Relaxed structures from a DFT study of the aqueous cleavage of the Ti-O bond of Ti(OH)2F-OTi(OH)3 (a cluster model of TiO2) by HF2⁻; 3 further explicit waters

They can include metastable forms and fragments. Learned potentials proposed many of the starting structures.

The reactants' complex (3 F, 12 H, 9 O and 2 Ti atoms, charge -1, singlet), relaxed in B3LYP-D4 in a continuum of water:
26
pbc="F F F"
O 2.909 0.675 -0.505
Ti 1.64 1.776 0.137
O 0.312 1.873 -1.128
O 2.396 3.388 0.545
O 0.836 1.017 1.59
Ti -0.14 -0.467 1.932
O 0.723 -1.876 1.246
O -1.731 -0.291 1.083
F -0.403 -0.69 3.716
F -2.031 -1.45 -1.192
F 1.915 -1.679 -0.993
O -1.187 -3.702 0.055
O 0.013 -0.576 -2.126
O -2.144 2.188 -0.091
H 2.634 -0.267 -0.71
H -0.605 2.101 -0.796
H 1.9 4.199 0.741
H 1.24 -1.835 0.375
H -1.912 -0.768 0.215
H 0.803 -1.078 -1.685
H -1.565 -2.958 -0.466
H -0.51 -3.252 0.596
H 0.091 0.377 -1.812
H -0.898 -0.969 -1.729
H -2.075 1.361 0.443
H -2.212 2.904 0.558

The products' complex (3 F, 12 H, 9 O and 2 Ti atoms, charge -1, singlet), relaxed in B3LYP-D4 in a continuum of water:
26
pbc="F F F"
O -2.46 -0.503 -0.682
Ti -1.23 -1.775 -0.32
O -1.863 -3.479 -0.549
O -0.666 -1.626 1.386
O 0.206 -1.425 -1.43
Ti 1.715 1.252 1.239
O 0.26 0.839 1.974
O 1.165 1.035 -0.801
F 1.649 3.057 0.785
F 2.883 1.604 2.652
F 2.663 -0.345 0.866
O -2.028 1.74 0.797
O 2.638 -2.452 -0.799
O -0.804 2.752 -1.439
H -2.438 0.337 -0.151
H -2.516 -3.739 -1.219
H -0.303 -0.748 1.691
H 0.473 1.686 -1.104
H 0.826 0.137 -1.065
H 2.601 -3.27 -0.28
H -2.648 2.139 1.426
H 1.054 -1.921 -1.281
H -1.308 2.471 -2.218
H -1.233 1.459 1.32
H -1.366 2.504 -0.666
H 2.731 -1.732 -0.135

An intermediate (3 F, 12 H, 9 O and 2 Ti atoms, charge -1, singlet), relaxed in B3LYP-D4 in a continuum of water:
26
pbc="F F F"
O -2.852 1.2 1.124
Ti -1.028 0.964 0.923
O -0.129 2.587 0.848
O -0.384 -0.052 2.225
O -0.791 0.181 -0.681
Ti -0.087 -1.248 -1.561
O 1.809 -0.273 -1.368
O 0.508 -2.558 -0.523
F -1.779 -1.962 -1.943
F 0.983 -2.131 1.913
F 0.33 -1.269 -3.349
O -3.995 -0.785 -0.654
O 1.641 2.417 -1.297
O 3.031 -0.818 0.947
H -3.29 1.115 1.986
H 0.32 2.966 1.621
H 0.16 -0.911 2.137
H 2.283 -0.465 -0.509
H 0.686 -2.439 0.475
H 1.21 2.805 -2.074
H -3.631 -0.104 -0.054
H -3.212 -1.177 -1.086
H 1.752 0.722 -1.418
H 1.003 2.555 -0.556
H 2.308 -1.316 1.412
H 3.155 -0.007 1.462

An intermediate (3 F, 12 H, 9 O and 2 Ti atoms, charge -1, singlet), relaxed in B3LYP-D4 in a continuum of water:
26
pbc="F F F"
O 1.308 -0.473 -2.696
Ti 0.714 -0.978 -1.061
O 0.332 -2.758 -1.073
O 1.96 -0.572 0.288
O -0.682 0 -0.56
Ti -1.343 1.506 0.366
O -3.096 1.368 -0.154
O 0.813 1.772 1.078
F -1.585 3.042 1.406
F -1.496 0.47 1.955
F -0.763 2.628 -1.058
O 0.68 2.101 -3.264
O -0.622 -3.629 1.328
O 0.401 -1.389 2.533
H 1.133 0.465 -2.983
H -0.064 -3.158 -0.252
H 2.918 -0.684 0.183
H -0.295 -0.711 2.391
H 0.887 1.927 2.032
H -3.386 0.643 -0.73
H 0.163 2.328 -2.456
H 1.449 2.692 -3.245
H 1.369 0.975 0.89
H -0.294 -2.835 1.825
H 1.088 -1.152 1.875
H -1.588 -3.577 1.381

An intermediate (3 F, 12 H, 9 O and 2 Ti atoms, charge -1, singlet), relaxed in B3LYP-D4 in a continuum of water:
26
pbc="F F F"
O 2.398 -0.59 -3.089
Ti 0.983 0.042 -2.138
O 0.948 1.888 -2.083
O -0.554 -0.557 -2.716
O 1.088 -0.463 -0.311
Ti 1.734 0.676 1.271
O 1.011 0.09 2.642
O 0.155 1.966 0.61
F 3.365 -0.223 1.162
F -2.482 -0.92 -1.306
F 2.59 2.281 1.661
O -0.764 -2.173 0.304
O -2.238 0.848 0.678
O -1.469 -0.94 2.69
H 2.339 -1.181 -3.857
H 1.741 2.415 -2.275
H -1.435 -0.703 -2.139
H -1.78 -1.234 3.558
H 0.324 2.217 -0.327
H -1.056 -1.908 1.205
H -1.472 -1.822 -0.291
H -0.759 1.54 0.61
H 0.389 -1.165 -0.039
H -2.133 0.25 1.449
H -0.56 -0.568 2.822
H -2.361 0.235 -0.09

An intermediate (3 F, 12 H, 9 O and 2 Ti atoms, charge -1, singlet), relaxed in B3LYP-D4 in a continuum of water:
26
pbc="F F F"
O -2.289 -0.134 -1.461
Ti -1.914 -0.122 0.168
O -2.712 1.399 0.912
O -2.523 -1.748 0.929
O 0.023 -0.171 0.24
Ti 0.924 -0.489 2.04
O 1.702 1.126 2.049
O -0.115 -2.538 1.941
F 1.432 -1.003 3.732
F -0.833 -0.068 2.598
F 2.237 -1.439 1.151
O 1.476 0.366 -1.951
O -0.693 0.489 -3.538
O 2.127 2.439 -0.245
H -1.339 0.287 -2.808
H -3.24 1.986 0.35
H 0.587 -0.068 -0.572
H -2.986 -2.391 0.371
H 0.32 -3.155 1.333
H 1.882 1.652 1.215
H 2.114 -0.279 -2.29
H 0.751 0.435 -2.63
H -1.039 -2.424 1.593
H -0.914 1.386 -3.832
H 3.048 2.717 -0.364
H 1.973 1.747 -0.931
